Relaxed structures: Sr4Zn2AlSi5

One point defect at a time was put into Sr4Zn2AlSi5: Si vacancy (site 2 of 4); Sr interstitial. The perfect cell has 36 atoms. Its lattice was held, and the atoms relaxed.

Sr4Zn2AlSi5 (P-6m2), relaxed in r2SCAN+D4:
{"group": "P-6m2", "cell": {"a": 4.208, "c": 18.572}, "sites": [["Al", "1c", "1/3", "2/3", 0], ["Si", "1d", "1/3", "2/3", 0.5], ["Si", "1e", "2/3", "1/3", 0], ["Si", "1f", "2/3", "1/3", 0.5], ["Si", "2h", "1/3", "2/3", 0.2528], ["Sr", "2g", 0, 0, 0.1329], ["Sr", "2g", 0, 0, 0.3753], ["Zn", "2i", "2/3", "1/3", 0.2539]]}

A neutral Si vacancy (site 2 of 4) in Sr4Zn2AlSi5 (P-6m2), 36-atom cell, relaxed in r2SCAN:
{"group": "P-62m", "cell": {"a": 7.306, "c": 18.664}, "sites": [["Al", "3f", 0, 0.3333, 0], ["Si", "1a", 0, 0, 0], ["Si", "2c", "1/3", "2/3", 0], ["Si", "2d", "1/3", "2/3", 0.5], ["Si", "3g", 0, 0.3478, 0.5], ["Si", "6i", 0, 0.3332, 0.2538], ["Sr", "6i", 0, 0.6662, 0.1329], ["Sr", "6i", 0, 0.6706, 0.3766], ["Zn", "2e", 0, 0, 0.2533], ["Zn", "4h", "1/3", "2/3", 0.2547]]}

A neutral Si vacancy (site 2 of 4) in Sr4Zn2AlSi5 (P-6m2), 36-atom cell, relaxed in PBEsol:
{"group": "P-62m", "cell": {"a": 7.259, "c": 18.317}, "sites": [["Al", "3f", 0, 0.3333, 0], ["Si", "1a", 0, 0, 0], ["Si", "2c", "1/3", "2/3", 0], ["Si", "2d", "1/3", "2/3", 0.5], ["Si", "3g", 0, 0.3445, 0.5], ["Si", "6i", 0, 0.3332, 0.2534], ["Sr", "6i", 0, 0.6661, 0.1319], ["Sr", "6i", 0, 0.6705, 0.3766], ["Zn", "2e", 0, 0, 0.2526], ["Zn", "4h", "1/3", "2/3", 0.2544]]}

A neutral Si vacancy (site 2 of 4) in Sr4Zn2AlSi5 (P-6m2), 36-atom cell, relaxed in r2SCAN+D4:
{"group": "P-62m", "cell": {"a": 7.288, "c": 18.572}, "sites": [["Al", "3f", 0, 0.3333, 0], ["Si", "1a", 0, 0, 0], ["Si", "2c", "1/3", "2/3", 0], ["Si", "2d", "1/3", "2/3", 0.5], ["Si", "3g", 0, 0.3472, 0.5], ["Si", "6i", 0, 0.3332, 0.2537], ["Sr", "6i", 0, 0.6662, 0.1328], ["Sr", "6i", 0, 0.6709, 0.3766], ["Zn", "2e", 0, 0, 0.2532], ["Zn", "4h", "1/3", "2/3", 0.2547]]}

A neutral Sr interstitial in Sr4Zn2AlSi5 (P-6m2), 36-atom cell, relaxed in r2SCAN:
{"group": "P31m", "cell": {"a": 7.306, "c": 18.664}, "sites": [["Al", "3c", 0, 0.3176, 0.9951], ["Si", "1a", 0, 0, 0.0382], ["Si", "1a", 0, 0, 0.5148], ["Si", "2b", "1/3", "2/3", 0.009], ["Si", "2b", "1/3", "2/3", 0.5049], ["Si", "3c", 0, 0.3234, 0.7441], ["Si", "3c", 0, 0.3292, 0.4913], ["Si", "3c", 0, 0.333, 0.2548], ["Sr", "1a", 0, 0, 0.8681], ["Sr", "3c", 0, 0.5932, 0.8694], ["Sr", "3c", 0, 0.654, 0.6212], ["Sr", "3c", 0, 0.6567, 0.1353], ["Sr", "3c", 0, 0.666, 0.3749], ["Zn", "1a", 0, 0, 0.2523], ["Zn", "1a", 0, 0, 0.7154], ["Zn", "2b", "1/3", "2/3", 0.2559], ["Zn", "2b", "1/3", "2/3", 0.7405]]}

A neutral Sr interstitial in Sr4Zn2AlSi5 (P-6m2), 36-atom cell, relaxed in PBEsol:
{"group": "P31m", "cell": {"a": 7.259, "c": 18.317}, "sites": [["Al", "3c", 0, 0.3162, 0.9955], ["Si", "1a", 0, 0, 0.0406], ["Si", "1a", 0, 0, 0.518], ["Si", "2b", "1/3", "2/3", 0.0085], ["Si", "2b", "1/3", "2/3", 0.5038], ["Si", "3c", 0, 0.3218, 0.7442], ["Si", "3c", 0, 0.3284, 0.492], ["Si", "3c", 0, 0.3326, 0.2552], ["Sr", "1a", 0, 0, 0.866], ["Sr", "3c", 0, 0.5936, 0.8695], ["Sr", "3c", 0, 0.6501, 0.6211], ["Sr", "3c", 0, 0.6542, 0.1351], ["Sr", "3c", 0, 0.6664, 0.3757], ["Zn", "1a", 0, 0, 0.2511], ["Zn", "1a", 0, 0, 0.71], ["Zn", "2b", "1/3", "2/3", 0.2564], ["Zn", "2b", "1/3", "2/3", 0.7403]]}

A neutral Sr interstitial in Sr4Zn2AlSi5 (P-6m2), 36-atom cell, relaxed in r2SCAN+D4:
{"group": "P31m", "cell": {"a": 7.288, "c": 18.572}, "sites": [["Al", "3c", 0, 0.3175, 0.9952], ["Si", "1a", 0, 0, 0.0384], ["Si", "1a", 0, 0, 0.5154], ["Si", "2b", "1/3", "2/3", 0.009], ["Si", "2b", "1/3", "2/3", 0.5049], ["Si", "3c", 0, 0.3234, 0.7441], ["Si", "3c", 0, 0.3291, 0.4913], ["Si", "3c", 0, 0.3329, 0.2549], ["Sr", "1a", 0, 0, 0.8676], ["Sr", "3c", 0, 0.594, 0.8694], ["Sr", "3c", 0, 0.6535, 0.6213], ["Sr", "3c", 0, 0.6563, 0.1353], ["Sr", "3c", 0, 0.6662, 0.375], ["Zn", "1a", 0, 0, 0.2522], ["Zn", "1a", 0, 0, 0.7145], ["Zn", "2b", "1/3", "2/3", 0.256], ["Zn", "2b", "1/3", "2/3", 0.7404]]}
